Relaxed crystal structures

HoRuAsO (P4/nmm), relaxed in r2SCAN:
{"group": "P4/nmm", "origin": 2, "cell": {"a": 4.006, "c": 8.024}, "sites": [["Ho", "2c", 0.25, 0.25, 0.3723], ["Ru", "2a", 0.75, 0.25, 0], ["As", "2c", 0.25, 0.25, 0.8331], ["O", "2b", 0.75, 0.25, 0.5]]}

LaThRu2As2O2 (P4mm), relaxed in r2SCAN:
{"group": "P4mm", "cell": {"a": 4.132, "c": 8.177}, "sites": [["Ru", "2c", 0.5, 0, 0], ["As", "1b", 0.5, 0.5, 0.1558], ["La", "1a", 0, 0, 0.3497], ["O", "2c", 0.5, 0, 0.5148], ["Th", "1b", 0.5, 0.5, 0.6525], ["As", "1a", 0, 0, 0.8471]]}

ThRuAsO (P4/nmm), relaxed in r2SCAN:
{"group": "P4/nmm", "origin": 2, "cell": {"a": 4.123, "c": 7.962}, "sites": [["Th", "2c", 0.25, 0.25, 0.3401], ["Ru", "2a", 0.75, 0.25, 0], ["As", "2c", 0.25, 0.25, 0.8393], ["O", "2b", 0.75, 0.25, 0.5]]}

Th3RuAsO5 (P4/nmm), relaxed in r2SCAN:
{"group": "P4/nmm", "origin": 2, "cell": {"a": 4.008, "c": 19.417}, "sites": [["Th", "2c", 0.25, 0.25, 0.1446], ["Th", "2c", 0.25, 0.25, 0.7149], ["Th", "2c", 0.25, 0.25, 0.4284], ["Ru", "2a", 0.75, 0.25, 0], ["As", "2c", 0.25, 0.25, 0.9309], ["O", "4f", 0.75, 0.25, 0.2141], ["O", "4f", 0.75, 0.25, 0.3568], ["O", "2b", 0.75, 0.25, 0.5]]}

BaLa2Sc2Ru2As2O5 (I4/mmm), relaxed in r2SCAN:
{"group": "I4/mmm", "cell": {"a": 4.156, "c": 25.952}, "sites": [["Ba", "2b", 0, 0, 0.5], ["La", "4e", 0, 0, 0.3513], ["Sc", "4e", 0, 0, 0.0778], ["Ru", "4d", 0, 0.5, 0.25], ["As", "4e", 0, 0, 0.2007], ["O", "8g", 0, 0.5, 0.0869], ["O", "2a", 0, 0, 0]]}

KLa2Sc2Ru2As2O5 (I4/mmm), relaxed in r2SCAN:
{"group": "I4/mmm", "cell": {"a": 4.115, "c": 26.659}, "sites": [["K", "2b", 0, 0, 0.5], ["La", "4e", 0, 0, 0.3561], ["Sc", "4e", 0, 0, 0.0734], ["Ru", "4d", 0, 0.5, 0.25], ["As", "4e", 0, 0, 0.2023], ["O", "8g", 0, 0.5, 0.0918], ["O", "2a", 0, 0, 0]]}

NaLaThRuAsO2Te (P4/nmm), relaxed in r2SCAN:
{"group": "P4/nmm", "origin": 2, "cell": {"a": 4.199, "c": 18.303}, "sites": [["Th", "2c", 0.25, 0.25, 0.1452], ["La", "2c", 0.25, 0.25, 0.7236], ["Te", "2c", 0.25, 0.25, 0.3823], ["Ru", "2a", 0.75, 0.25, 0], ["As", "2c", 0.25, 0.25, 0.9316], ["O", "4f", 0.75, 0.25, 0.2134], ["Na", "2b", 0.75, 0.25, 0.5]]}

Ba2La2Sc2HfRu2As2O8 (I4/mmm), relaxed in r2SCAN:
{"group": "I4/mmm", "cell": {"a": 4.163, "c": 34.279}, "sites": [["Hf", "2a", 0, 0, 0], ["Ba", "4e", 0, 0, 0.4388], ["La", "4e", 0, 0, 0.3266], ["Sc", "4e", 0, 0, 0.12], ["Ru", "4d", 0, 0.5, 0.25], ["As", "4e", 0, 0, 0.2128], ["O", "8g", 0, 0.5, 0.1269], ["O", "4e", 0, 0, 0.0608], ["O", "4c", 0, 0.5, 0]]}

Ba2Y2Sc2HfRu2As2O8 (I4/mmm), relaxed in LDA:
{"group": "I4/mmm", "cell": {"a": 4.067, "c": 32.899}, "sites": [["Hf", "2a", 0, 0, 0], ["Ba", "4e", 0, 0, 0.4373], ["Y", "4e", 0, 0, 0.3253], ["Sc", "4e", 0, 0, 0.1244], ["Ru", "4d", 0, 0.5, 0.25], ["As", "4e", 0, 0, 0.2111], ["O", "8g", 0, 0.5, 0.1319], ["O", "4e", 0, 0, 0.0629], ["O", "4c", 0, 0.5, 0]]}

BaSrLa2Sc2HfRu2As2O8 (I4mm), relaxed in r2SCAN:
{"group": "I4mm", "cell": {"a": 4.148, "c": 34.184}, "sites": [["Hf", "2a", 0, 0, 0], ["Ba", "2a", 0, 0, 0.5621], ["Sr", "2a", 0, 0, 0.4413], ["La", "2a", 0, 0, 0.6746], ["La", "2a", 0, 0, 0.329], ["Sc", "2a", 0, 0, 0.1207], ["Sc", "2a", 0, 0, 0.882], ["Ru", "4b", 0, 0.5, 0.2513], ["As", "2a", 0, 0, 0.2139], ["As", "2a", 0, 0, 0.7889], ["O", "4b", 0, 0.5, 0.1274], ["O", "4b", 0, 0.5, 0.8754], ["O", "2a", 0, 0, 0.0611], ["O", "2a", 0, 0, 0.9401], ["O", "4b", 0, 0.5, 0.999]]}

Th3RuAsO4Te (P4/nmm), no spin, relaxed in r2SCAN:
{"group": "P4/nmm", "origin": 2, "cell": {"a": 4.034, "c": 22.737}, "sites": [["Th", "2c", 0.25, 0.25, 0.1223], ["Th", "2c", 0.25, 0.25, 0.7584], ["Th", "2c", 0.25, 0.25, 0.361], ["Te", "2c", 0.25, 0.25, 0.5676], ["Ru", "2a", 0.75, 0.25, 0], ["As", "2c", 0.25, 0.25, 0.9418], ["O", "4f", 0.75, 0.25, 0.1812], ["O", "4f", 0.75, 0.25, 0.3019]]}

ThOTe (P4/nmm), no spin, relaxed in r2SCAN:
{"group": "P4/nmm", "origin": 2, "cell": {"a": 4.041, "c": 8.965}, "sites": [["Th", "2c", 0.25, 0.25, 0.1468], ["Te", "2c", 0.25, 0.25, 0.672], ["O", "2a", 0.75, 0.25, 0]]}

KLa3Sc2Ru4As4O5 (P4/mmm), relaxed in r2SCAN:
{"group": "P4/mmm", "cell": {"a": 4.127, "c": 18.913}, "sites": [["K", "1c", 0.5, 0.5, 0], ["La", "2h", 0.5, 0.5, 0.2022], ["La", "1b", 0, 0, 0.5], ["Sc", "2g", 0, 0, 0.1034], ["Ru", "4i", 0, 0.5, 0.3524], ["As", "2g", 0, 0, 0.2834], ["As", "2h", 0.5, 0.5, 0.4169], ["O", "4i", 0, 0.5, 0.129], ["O", "1a", 0, 0, 0]]}
